Computed properties of WCr10 (C2/m)

WCr10 was built from WMo10 (C2/m; itself a constructed crystal) by replacing Mo by Cr.

How was it computed?
The DFT code relaxed the cell in r2SCAN, with the DFT code's soft PAW datasets, plane waves to 500 eV, Gaussian smearing of 0.1 eV. A copy was also relaxed with the hybrid HSE06, PBEsol and the machine-learned potential PET-OMat-S.

Computing times, on virtual CPUs of a shared Intel Xeon server
Method | k-points | One run
r2SCAN | 10×10×3 | 2.6 min on 1 CPU
PBEsol | 10×10×3 | 2.1 min on 1 CPU
r2SCAN (second run) | 10×10×3 | 2 min on 2 CPUs
HSE06 | 10×10×3 | 81 s on 8 CPUs
PET-OMat-S | n/a | under 1 s on 1 CPU
One run is the wall time to compute the 11-atom cell from scratch, at fixed geometry with those k-points, plus any analysis of its bands, orbitals and charges, which differs between methods.

The properties listed below are for a state with no moment on Cr. HSE06 tends to make a metal's bands too wide and its moments too large, so a GGA is often nearer to measurement. The density of states is a broadened average over interpolated bands, and can be 20% or more from the value at the Fermi level itself. A review of the runs doubts the formation energy from r2SCAN, r2SCAN (second run) and HSE06, as the reference from which the result counts may be unsound.

Where are the atoms?
The crystal is monoclinic (C2/m). Its primitive cell in fractional coordinates:
a, b, c = 4.749, 4.749, 10.337 Å; α, β, γ = 104.49°, 104.49°, 35.22°
Cr 0.0909 0.0909 0.6333
Cr 0.9091 0.9091 0.3667
Cr 0.1825 0.1825 0.2777
Cr 0.8175 0.8175 0.7223
Cr 0.2677 0.2677 0.9031
Cr 0.7323 0.7323 0.0969
Cr 0.3635 0.3635 0.5447
Cr 0.6365 0.6365 0.4553
Cr 0.4535 0.4535 0.1902
Cr 0.5465 0.5465 0.8098
W 0 0 0

What does the calculation predict?
Property | r2SCAN | HSE06 | PBEsol | PET-OMat-S
Formation energy (eV/atom) | 0.272 | 0.973 | 0.037 | 0.033
Volume per atom (Å³) | 11.80 | 11.61 | 11.61 | 12.05
Bulk modulus (GPa) | n/a | n/a | n/a | 211
Density of states within 0.4 eV of E_F (states/eV per atom) | 0.67 | 0.44 | 0.78 | n/a
Highest phonon at Γ (cm⁻¹) | n/a | n/a | 355 | 340

It has no band gap in r2SCAN, and the states at the Fermi level are mainly Cr d. It has none in HSE06 either.

What is known of its stability?
At 0 K, PBEsol finds no imaginary vibration at the zone centre. In r2SCAN it is unstable against its elements.